Relaxed surfaces of SrCaMgTeO6 (Pc)

Miller indices refer to the conventional cell with roughly a = 5.5 Å, b = 5.6 Å, c = 9.6 Å, beta = 125.2°. A slab's termination, or an adsorbate's site, needn't be the most stable one. Unless it was free, the lattice is the bulk crystal's, which may come from another functional.

A (001) slab (4 Ca, 4 Mg, 24 O, 4 Sr and 4 Te atoms), relaxed in r2SCAN with the first 15 atoms held:
40
Lattice="5.5375 0 0 0 5.5794 0 0 0 29.5059" pbc="T T F"
O 5.102 4.253 11.772
O 1.545 5.311 13.339
O 1.185 2.695 13.38
Te 0.007 4.192 13.648
Mg 2.772 1.377 13.656
O 4.061 2.991 13.889
O 4.45 0.164 13.971
O 0.33 4.065 15.535
Ca 5.491 1.631 15.625
Sr 2.799 4.311 15.612
O 2.335 1.326 15.689
O 4.316 0.268 17.256
O 3.956 2.885 17.297
Te 2.778 1.388 17.565
Mg 0.006 4.203 17.573
O 0.254 3.955 7.652
O 2.411 1.359 7.832
Sr 2.636 4.289 7.813
Ca 0.062 1.798 8.01
O 4.352 0.333 9.443
O 3.874 2.957 9.522
Te 2.781 1.391 9.727
Mg 5.511 4.244 9.651
O 1.245 2.542 9.968
O 1.711 5.385 10.001
O 3.072 1.495 11.621
Sr 0.019 1.261 11.718
Ca 2.723 3.942 11.694
O 1.298 2.587 17.829
O 1.687 5.418 17.906
O 3.096 1.506 19.473
O 5.11 4.233 19.539
Sr 0.043 1.297 19.577
Ca 2.714 3.962 19.602
O 1.468 5.364 21.181
O 1.256 2.772 21.259
Te 5.498 4.174 21.374
Mg 2.843 1.326 21.485
O 4.11 2.954 21.675
O 4.438 0.075 21.801

A (001) slab (4 Ca, 4 Mg, 24 O, 4 Sr and 4 Te atoms), relaxed in r2SCAN with the first 15 atoms held:
40
Lattice="5.5375 0 0 0 5.5794 0 0 0 29.5027" pbc="T T F"
Te 2.773 1.388 11.926
Mg 0.001 4.203 11.934
O 1.29 2.588 12.168
O 1.679 5.415 12.25
O 3.097 1.515 13.813
Sr 0.028 1.269 13.89
Ca 2.721 3.948 13.904
O 5.102 4.253 13.968
O 1.545 5.311 15.535
O 1.185 2.695 15.576
Te 0.007 4.192 15.844
Mg 2.772 1.377 15.852
O 4.061 2.991 16.085
O 4.45 0.164 16.167
O 0.33 4.065 17.731
O 1.141 2.714 7.832
O 1.422 5.392 7.774
Mg 2.694 1.42 8.011
Te 0.026 4.199 8.114
O 4.1 2.96 8.207
O 4.311 0.062 8.255
Ca 5.483 1.568 9.871
Sr 2.788 4.291 9.937
O 2.345 1.336 10.035
O 0.284 4.116 9.961
O 4.307 0.272 11.601
O 3.938 2.891 11.657
Ca 5.496 1.636 17.821
Sr 2.799 4.329 17.765
O 2.348 1.312 17.877
O 4.32 0.304 19.488
O 3.87 2.933 19.514
Te 2.743 1.383 19.761
Mg 0.033 4.168 19.842
O 1.185 2.478 19.952
O 1.712 5.368 20.067
Ca 3.011 3.986 21.484
Sr 5.52 1.137 21.691
O 3.018 1.534 21.671
O 5.135 4.309 21.824

A (011) slab (6 Ca, 6 Mg, 36 O, 6 Sr and 6 Te atoms), relaxed in r2SCAN with the first 22 atoms held:
60
Lattice="5.5375 0 0 -0.0042 9.6183 0 0 0 29.005" pbc="T T F"
Mg 2.768 0.841 12.215
Mg -0.003 5.671 12.245
O 1.181 1.829 13.129
Ca 2.716 3.918 13.18
O 1.675 6.117 13.416
O 4.307 6.883 13.401
O 2.327 8.773 13.354
O 5.098 4.043 13.466
Ca 5.483 9.002 13.566
O 4.057 1.587 13.666
Te 0.002 2.48 14.504
Te 2.769 7.281 14.492
O 1.541 3.381 15.237
O 0.326 0.869 15.495
Sr 0.024 5.612 15.534
O 1.286 7.781 15.61
O 3.948 8.367 15.556
Sr 2.795 0.949 15.74
O 3.092 5.817 15.69
O 4.446 3.116 15.955
Mg 2.768 4.077 16.76
Mg -0.003 8.907 16.79
Mg 0.088 2.521 8.172
O 1.88 2.68 8.733
O 1.212 8.314 8.68
O 4.442 3.826 8.787
O 2.215 5.468 8.792
Ca 2.76 0.404 8.949
O 5.033 0.911 8.938
Ca 5.522 5.955 9.11
O 4.07 8.02 9.137
Te 2.788 4.046 9.836
Te 5.519 8.899 9.959
O 1.441 0.226 10.809
O 1.298 4.484 11.049
O 3.953 5.116 10.981
O 0.299 7.301 11.027
Sr 5.525 2.409 11.141
O 3.112 2.577 11.057
Sr 2.766 7.277 11.115
O 4.366 9.543 11.374
Ca 2.685 7.19 17.608
O 2.349 2.407 17.846
O 1.229 5.304 17.76
O 4.292 0.446 17.925
O 1.675 9.328 17.991
O 4.062 4.795 18.202
O 4.967 7.338 18.156
Ca 5.5 2.623 18.268
Te 2.785 0.928 19.048
Te 5.454 5.745 19.135
O 4.039 1.956 19.998
O 0.377 4.182 20.036
Sr 0.016 9.139 19.999
O 1.316 1.514 20.052
O 1.214 6.843 20.056
Sr 2.764 3.946 20.2
O 3.118 9.089 20.308
O 4.178 6.128 20.561
Mg 2.822 7.343 20.779

A (10-1) slab (4 Ca, 4 Mg, 24 O, 4 Sr and 4 Te atoms), relaxed in r2SCAN with the first 16 atoms held:
40
Lattice="5.5794 0 0 0 7.8346 0 0 0 26.7281" pbc="T T F"
O 4.253 2.041 11.511
Mg 4.203 0.008 11.949
Ca 1.631 5.895 11.898
Sr 1.269 1.964 11.975
Te 4.192 3.917 11.952
O 4.065 5.804 12.275
O 2.695 3.65 13.131
O 2.588 0.242 13.238
O 5.311 3.609 13.491
O 5.415 0.324 13.627
O 1.326 5.96 14.28
Te 1.388 0.001 14.721
Ca 3.948 1.979 14.667
Mg 1.377 3.926 14.718
Sr 4.311 5.883 14.743
O 1.515 1.888 15.043
O 2.722 0.135 7.864
O 5.386 0.247 8.111
O 1.287 5.839 8.873
Sr 4.15 6.129 8.905
Te 1.352 7.818 9.108
Ca 3.934 1.606 9.218
O 1.491 1.984 9.428
Mg 1.426 3.966 9.48
O 3.161 4.177 10.333
O 2.841 7.606 10.42
O 0.244 7.598 10.706
O 0.22 4.206 10.947
O 2.972 7.695 15.788
O 2.959 4.057 16.045
O 0.056 4.22 16.234
O 0.419 7.502 16.363
O 4.309 1.968 17.225
Mg 4.262 7.804 17.187
Sr 1.351 2.16 17.517
Te 4.211 3.977 17.579
Ca 1.484 5.449 17.642
O 3.973 5.937 17.705
O 2.725 3.758 18.671
O 0.052 3.919 18.772

A (11-1) slab (6 Ca, 6 Mg, 36 O, 6 Sr and 6 Te atoms), relaxed in r2SCAN with the first 20 atoms held:
60
Lattice="7.8346 0 0 0.003 7.8609 0 0 0 25.7524" pbc="T T F"
Ca 1.979 3.011 11.63
O 3.609 1.215 11.756
O 7.569 4.634 11.756
Sr 1.967 6.917 11.762
O 0.324 1.237 11.926
Sr 5.883 2.808 11.94
O 4.161 4.634 11.907
Ca 5.898 6.606 11.964
O 5.96 0.639 13.439
O 2.044 4.472 13.536
O 3.653 6.72 13.588
O 0.245 6.87 13.588
Te 0.001 0.907 13.795
Mg 3.926 0.912 13.786
Mg 0.011 4.817 13.811
Te 3.92 4.827 13.806
O 5.807 5.144 13.945
O 1.888 1.043 14.114
O 7.528 2.785 14.098
O 4.243 2.955 14.122
O 7.499 0.846 7.792
O 3.565 5.12 7.778
Sr 2.072 3.113 7.862
O 0.242 5.095 7.948
O 4.15 0.867 7.958
Sr 5.888 6.793 8.005
Ca 2.028 6.665 8.082
Ca 6.091 2.498 8.157
O 5.953 4.52 9.518
O 2.044 0.544 9.632
O 3.574 2.831 9.715
O 0.305 2.96 9.659
Mg 0.033 0.883 9.797
Mg 3.954 4.857 9.771
Te 3.908 0.942 9.875
Te 7.804 4.843 9.853
O 5.796 1.243 10.066
O 1.866 5.086 10.097
O 7.486 6.724 10.112
O 4.247 6.919 10.129
Ca 1.99 6.944 15.596
O 7.599 0.66 15.697
O 3.61 5.103 15.702
O 4.12 0.659 15.76
Sr 1.974 2.929 15.765
O 0.368 5.135 15.786
Sr 5.882 6.726 15.896
Ca 5.911 2.719 15.988
O 5.968 4.675 17.409
O 2.036 0.758 17.467
O 3.83 2.753 17.529
O 0.048 2.935 17.455
Te 3.932 0.851 17.609
Te 0.049 4.846 17.614
Mg 0.002 0.829 17.716
Mg 3.847 4.853 17.725
O 5.793 1.06 17.831
O 7.634 6.662 17.982
O 4.052 6.881 17.965
O 1.843 4.813 18.1

A (100) slab (12 Ca, 12 Mg, 72 O, 12 Sr and 12 Te atoms), relaxed in r2SCAN with the first 44 atoms held:
120
Lattice="9.5916 0 0 0 11.1589 0 0 0 28.9695" pbc="T T F"
Mg 6.403 1.377 12.223
Mg 1.607 4.203 12.223
Mg 6.403 6.956 12.223
Mg 1.607 9.782 12.223
O 8.316 1.326 13.04
O 3.52 4.253 13.04
O 8.316 6.906 13.04
O 3.52 9.833 13.04
Sr 3.189 1.269 13.373
O 1.054 2.588 13.41
O 5.85 2.991 13.41
Sr 7.985 4.311 13.373
Sr 3.189 6.848 13.373
O 1.054 8.168 13.41
O 5.85 8.571 13.41
Sr 7.985 9.89 13.373
O 5.692 0.164 13.776
O 0.897 5.415 13.776
O 5.692 5.743 13.776
O 0.897 10.995 13.776
Te 0.001 1.388 14.483
Te 4.797 4.192 14.483
Te 0.001 6.967 14.483
Te 4.797 9.771 14.483
O 3.898 2.695 15.291
O 8.694 2.885 15.291
O 3.898 8.274 15.291
O 8.694 8.464 15.291
O 8.453 0.268 15.561
Ca 6.443 1.631 15.581
Ca 1.647 3.948 15.581
O 3.657 5.311 15.561
O 8.453 5.847 15.561
Ca 6.443 7.211 15.581
Ca 1.647 9.527 15.581
O 3.657 10.891 15.561
O 1.356 1.515 15.835
O 6.152 4.065 15.835
O 1.356 7.094 15.835
O 6.152 9.644 15.835
Mg 3.208 1.377 16.746
Mg 8.004 4.203 16.746
Mg 3.208 6.956 16.746
Mg 8.004 9.782 16.746
Mg 0.152 1.444 8.193
Mg 4.948 9.714 8.193
O 1.944 1.044 8.352
O 6.739 10.115 8.352
O 6.614 4.044 8.726
O 1.818 7.115 8.726
O 4.138 2.571 8.847
O 9.171 3.065 8.817
O 4.375 8.093 8.817
O 8.934 8.588 8.847
Sr 1.591 4.593 8.879
Sr 6.387 6.566 8.879
Sr 6.296 1.469 8.956
Sr 1.5 9.69 8.956
O 8.863 0.209 9.244
O 4.007 5.455 9.239
O 8.802 5.704 9.239
O 4.067 10.95 9.244
Te 3.135 1.379 9.868
Te 7.931 9.78 9.868
Te 8.016 4.155 9.971
Te 3.22 7.004 9.971
O 2.165 2.867 10.641
O 6.961 8.292 10.641
O 7.308 2.571 10.828
O 2.512 8.588 10.828
Ca 4.797 3.98 10.866
Ca 0.001 7.179 10.866
O 2.022 0.268 10.988
O 6.818 10.891 10.988
O 6.853 5.253 11.097
O 2.058 5.906 11.097
O 4.522 1.524 11.242
Ca 0.044 1.656 11.206
Ca 4.839 9.503 11.206
O 9.318 9.635 11.242
O 9.386 4.084 11.31
O 4.591 7.075 11.31
O 5.093 1.556 17.527
O 0.297 9.602 17.527
O 0.319 4.309 17.666
O 5.115 6.85 17.666
Sr 4.799 4.302 17.8
Sr 0.003 6.857 17.8
Sr 9.524 1.142 17.934
O 7.484 2.596 17.898
O 2.68 3.037 17.896
O 7.475 8.122 17.896
O 2.689 8.563 17.898
Sr 4.728 10.017 17.934
O 2.33 0.123 18.165
O 7.125 11.036 18.165
O 7.352 5.467 18.495
O 2.557 5.692 18.495
Te 6.321 1.476 19.017
Te 1.526 9.683 19.017
Te 1.647 4.103 19.106
Te 6.442 7.056 19.106
O 0.756 2.561 19.741
O 5.552 8.598 19.741
O 5.831 3.171 19.854
Ca 8.241 3.637 19.878
Ca 3.445 7.522 19.878
O 1.035 7.988 19.854
O 5.051 0.482 19.961
O 0.255 10.677 19.961
Ca 2.838 1.17 20.111
Ca 7.634 9.989 20.111
O 7.698 1.322 20.284
O 0.44 5.134 20.269
O 5.236 6.024 20.269
O 2.902 9.837 20.284
O 2.943 3.776 20.518
O 7.739 7.383 20.518
Mg 4.706 4.31 20.795
Mg 9.502 6.849 20.795

A (10-2) slab (6 Ca, 6 Mg, 36 O, 6 Sr and 6 Te atoms), relaxed in r2SCAN with the first 22 atoms held:
60
Lattice="5.5794 0 0 0 9.5965 0 0 0 28.9626" pbc="T T F"
Mg 4.203 0.002 12.221
Mg 1.377 4.8 12.221
O 2.588 0.937 13.138
O 2.991 5.735 13.138
Ca 3.948 3.181 13.303
Ca 1.631 7.979 13.303
O 5.415 1.229 13.408
O 0.164 6.027 13.408
O 1.515 3.324 13.663
O 4.065 8.122 13.663
Te 1.388 1.596 14.488
Te 4.192 6.395 14.488
O 4.253 4.608 15.211
O 1.326 9.406 15.211
Sr 4.311 0.014 15.634
O 2.885 2.059 15.605
Sr 1.269 4.812 15.634
O 2.695 6.857 15.605
O 0.268 2.232 15.923
O 5.311 7.031 15.923
Mg 4.203 3.2 16.742
Mg 1.377 7.998 16.742
Mg 1.573 1.804 8.188
O 3.397 2.214 8.343
O 2.529 7.367 8.68
O 0.395 3.055 8.891
Ca 1.705 5.111 8.94
O 3.984 4.852 9.007
O 5.362 7.589 9.046
Ca 3.955 9.343 9.029
O 1.395 0.204 9.106
Te 4.252 3.189 9.817
Te 1.342 8.044 9.962
O 4.353 1.44 10.641
O 1.377 6.292 10.833
O 2.651 3.599 10.879
Sr 4.264 6.378 11.001
O 2.897 8.581 11.023
Sr 1.218 1.633 11.242
O 5.27 3.873 11.348
O 0.299 8.726 11.438
O 3.01 8.883 17.627
Ca 3.931 6.457 17.71
O 2.471 3.98 17.755
O 5.344 4.584 18.03
O 0.114 8.973 17.967
Ca 1.351 1.673 18.065
O 4.381 1.679 18.072
O 1.658 6.504 18.243
Te 4.17 9.589 18.991
Te 1.365 4.819 19.129
O 3.962 7.836 19.847
O 2.666 0.723 19.866
O 1.052 3.148 19.908
Sr 1.351 8.251 20.042
Sr 4.151 2.855 20.19
O 2.992 5.031 20.195
O 5.34 0.542 20.347
O 0.484 5.808 20.566
Mg 4.272 6.238 20.72

A (11-3) slab (8 Ca, 8 Mg, 48 O, 8 Sr and 8 Te atoms), relaxed in r2SCAN with the first 32 atoms held:
80
Lattice="7.8609 0 0 0.0563 11.1004 0 0 0 26.8242" pbc="T T F"
O 0.991 7.675 11.706
Ca 0.948 10.298 11.868
Mg 2.99 2.1 12.01
Te 6.937 2.108 12.03
O 0.948 2.561 12.024
Mg 3.044 7.668 12.028
Te 6.954 7.651 12.023
Sr 4.903 10.382 11.971
O 5.044 1.765 12.066
Ca 1.256 4.984 12.104
Sr 5.054 4.958 12.097
O 5.076 7.648 12.456
O 7.222 6.074 13.099
O 7.292 0.593 13.168
O 2.723 9.34 13.248
O 3.228 3.718 13.293
O 7.187 8.802 13.547
O 6.648 3.222 13.576
O 2.718 6.323 13.566
O 2.86 0.893 13.685
O 4.951 10.459 14.48
Ca 4.852 1.982 14.642
Sr 0.946 2.066 14.745
O 1.143 4.549 14.84
Te 3.036 4.893 14.804
Mg 6.951 4.884 14.784
O 4.908 5.345 14.798
Te 3.054 10.436 14.797
Mg 7.004 10.452 14.802
Sr 1.153 7.742 14.871
Ca 5.216 7.768 14.878
O 1.175 10.432 15.23
O 3.242 9.021 7.941
O 2.932 3.442 7.953
O 2.934 6.339 8.049
O 2.842 0.832 8.119
O 5.02 4.911 9.017
Ca 4.528 2.087 9.142
Te 3.064 4.844 9.146
Ca 4.573 7.504 9.135
Sr 1.281 7.636 9.186
Te 3.044 10.403 9.158
Sr 1.229 2.193 9.326
O 1.043 10.125 9.27
O 5.01 10.791 9.294
O 1.044 4.879 9.505
Mg 6.942 10.492 9.503
Mg 6.908 4.946 9.558
O 6.636 6.678 10.387
O 7.218 0.988 10.498
O 3.212 3.441 10.516
O 3.284 8.966 10.497
O 2.729 0.479 10.748
O 3.186 6.105 10.677
O 6.647 3.538 10.803
O 6.811 9.219 10.934
O 3.332 8.81 15.786
O 3.397 3.354 15.884
O 6.727 0.945 16.096
O 7.148 6.503 16.075
O 6.779 3.581 16.295
O 6.778 9.108 16.293
O 3.248 0.332 16.423
O 2.757 5.869 16.46
Mg 3.062 2.067 17.265
O 1.081 2.221 17.309
Mg 3.079 7.602 17.272
Ca 0.688 4.782 17.401
O 1.155 8.056 17.472
O 5.028 7.47 17.59
Ca 0.706 10.398 17.555
Te 6.928 2.159 17.65
Sr 5.236 4.889 17.712
Te 7.033 7.7 17.66
Sr 5.276 10.512 17.784
O 4.952 2.119 17.866
O 7.131 0.64 18.704
O 7.234 6.166 18.672
O 7.107 3.555 18.847
O 6.958 9.079 18.888

A (111) slab (8 Ca, 8 Mg, 48 O, 8 Sr and 8 Te atoms), relaxed in r2SCAN with the first 32 atoms held:
80
Lattice="7.8609 0 0 -0.0622 11.0962 0 0 0 26.8672" pbc="T T F"
O 4.978 8.95 11.719
Ca 4.787 6.372 11.928
Sr 0.881 6.269 12.011
Sr 1.091 0.595 12.137
O 5.014 3.011 12.051
Mg 2.982 3.438 12.072
Te 6.892 3.443 12.055
O 0.928 3.76 12.08
Mg 2.925 9.004 12.054
Te 6.871 8.984 12.063
Ca 5.154 0.588 12.163
O 0.882 8.989 12.515
O 7.125 1.915 13.201
O 6.583 7.434 13.172
O 3.326 5.068 13.319
O 3.197 10.685 13.25
O 6.553 10.218 13.498
O 6.755 4.55 13.617
O 2.661 2.213 13.74
O 3.163 7.716 13.668
O 1.078 6.166 14.494
Ca 0.886 3.589 14.703
O 1.113 0.227 14.826
Te 2.991 0.66 14.831
Mg 6.942 0.655 14.847
Sr 4.841 3.486 14.786
Te 2.971 6.201 14.838
Mg 6.885 6.221 14.829
O 4.889 0.977 14.855
Ca 1.19 8.901 14.938
Sr 4.989 8.908 14.912
O 4.842 6.205 15.291
O 3.077 4.796 8.015
O 3.035 10.374 7.979
O 3.001 2.175 8.139
O 2.692 7.694 8.137
O 0.958 0.525 9.09
Te 2.936 0.662 9.204
Te 2.9 6.189 9.207
Sr 4.625 9.011 9.198
Ca 1.308 9.133 9.183
Ca 1.443 3.445 9.324
Sr 4.754 3.424 9.312
O 4.914 6.49 9.332
O 0.928 5.799 9.36
O 4.943 0.703 9.542
Mg 6.951 0.768 9.576
Mg 6.877 6.267 9.577
O 7.142 2.535 10.357
O 7.263 7.976 10.449
O 2.729 10.32 10.549
O 3.151 4.823 10.608
O 2.732 1.914 10.717
O 2.757 7.433 10.741
O 6.528 5.028 11.025
O 6.992 10.546 10.959
O 2.688 4.632 15.902
O 3.156 10.17 15.9
O 7.132 2.261 16.127
O 7.139 7.826 16.118
O 7.116 4.891 16.339
O 6.648 10.428 16.329
O 2.605 7.31 16.363
O 2.879 1.585 16.531
Mg 2.927 3.352 17.31
O 4.919 3.502 17.355
Mg 2.967 8.937 17.359
Ca 5.267 0.751 17.459
O 4.906 8.618 17.532
Ca 5.416 6.24 17.629
O 1.018 9.29 17.627
Sr 0.72 0.705 17.735
Te 6.909 3.476 17.685
Te 6.877 9.02 17.691
Sr 0.835 6.128 17.782
O 1.042 3.45 17.884
O 6.707 1.95 18.721
O 7.015 7.508 18.762
O 6.747 4.86 18.905
O 6.613 10.411 18.876

A (11-2) slab (6 Ca, 6 Mg, 36 O, 6 Sr and 6 Te atoms), relaxed in r2SCAN with the first 23 atoms held:
60
Lattice="7.8609 0 0 -3.9038 8.7666 0 0 0 25.8136" pbc="T T F"
O 3.259 8.248 10.92
Ca 0.889 3.877 11.089
Sr 4.844 3.924 11.213
O -1.245 8.336 11.441
O 2.664 2.532 12.094
O 5.041 6.25 12.088
Mg 2.987 6.585 12.141
O -0.733 1.927 12.208
Te -0.927 6.587 12.163
O 0.945 7.018 12.301
O -0.572 4.79 12.763
Sr 1.094 0.503 13.128
Ca 5.157 0.525 13.143
O 2.857 4.911 13.348
O 4.892 3.204 13.617
Mg -0.916 3.095 13.92
Te 2.994 3.081 13.91
O 3.226 7.714 13.87
O -1.216 7.155 13.982
O 1.116 2.941 14.319
O 3.262 1.245 14.432
Ca 4.849 5.641 14.601
Sr 0.943 5.688 14.725
O 2.671 6.498 7.773
Sr 1.293 1.784 7.861
O 1.007 4.42 8.426
O 6.932 0.733 8.593
O 2.746 0.097 8.674
Te 2.918 4.925 8.675
O 3.252 3.085 8.832
O 4.858 5.266 8.784
Mg -1.012 4.754 8.852
Sr 1.013 7.817 9.246
Ca -2.72 7.561 9.658
O -1.105 3.18 9.898
O 0.986 1.608 10.242
O -0.69 6.012 10.308
Mg 2.992 1.244 10.383
Te 6.938 1.328 10.384
O 2.666 5.335 10.482
O 5.023 1.196 10.704
O 6.586 1.324 14.939
O -1.141 4.421 15.526
O 1.097 7.977 15.557
Te 3.033 8.33 15.684
Mg -0.972 8.388 15.67
O -2.966 8.759 15.691
O 3.208 3.644 15.785
O 3.35 6.508 16.152
Ca 1.36 1.938 16.75
Sr 5.089 2.15 16.715
Mg 3.173 4.988 17.232
O -1.136 6.644 17.182
O 6.587 0.141 17.447
O 3.253 0.741 17.351
Te -0.907 4.79 17.351
O 1.046 5.241 17.479
O 5.102 4.527 17.813
O -0.497 3.053 17.863
Ca 0.702 7.809 17.902

A (110) slab (6 Ca, 6 Mg, 36 O, 6 Sr and 6 Te atoms), relaxed in r2SCAN with the first 24 atoms held:
60
Lattice="7.8609 0 0 3.8979 8.7639 0 0 0 25.8127" pbc="T T F"
O 2.685 1.056 11.085
O 8.789 5.989 11.214
Mg 2.982 5.681 11.308
Te 6.892 5.681 11.291
O 5.014 5.269 11.423
O 7.126 1.48 11.467
O 11.187 7.622 11.974
Ca 5.154 3.007 12.297
Sr 8.952 3.005 12.27
O 6.755 7.225 12.421
O 5.041 0.272 12.742
O 7.125 4.594 12.861
Mg 2.987 0.43 13.042
Te 6.934 0.414 13.057
O 2.661 5.047 13.278
O 0.945 0.561 13.485
O 3.259 2.403 13.644
Ca 8.747 6.657 13.756
Sr 4.841 6.586 13.867
O 6.616 2.038 14.027
O 10.543 8.059 14.599
O 4.889 4.228 14.727
Te 2.991 3.92 14.804
Mg 6.942 3.92 14.822
O 4.923 7.185 7.662
Te 10.774 7.445 7.701
O 8.734 6.887 7.919
Mg 6.857 7.563 7.942
O 3.06 3.437 8.054
O 3.184 0.596 8.544
O 6.849 0.215 8.819
Sr 4.906 4.816 8.832
Ca 9.135 4.759 8.946
O 1.025 2.181 9.335
O 3.041 6.324 9.27
Te 2.947 2.207 9.487
Mg 6.92 2.122 9.637
O 6.534 6.806 9.797
O 4.883 2.317 9.872
O 7.106 4.181 10.049
Ca 4.861 8.497 10.207
Sr 8.733 8.383 10.31
O 2.757 3.792 10.633
O 8.967 3.556 14.937
O 7.151 8.41 14.989
O 7.195 5.824 15.488
Ca 1.447 1.238 15.872
Sr 5.06 1.26 16.043
O 2.855 5.397 16.06
Mg 10.801 7.293 16.345
O 3.211 2.865 16.377
O 4.958 7.256 16.359
O 6.592 3.227 16.721
Te 6.992 7.404 16.677
O 8.937 7.469 16.912
Ca 5.082 4.935 17.01
O 7.49 2.12 17.126
Sr 8.615 4.551 17.325
O 2.843 0.276 17.504
O 6.779 6.087 18.04
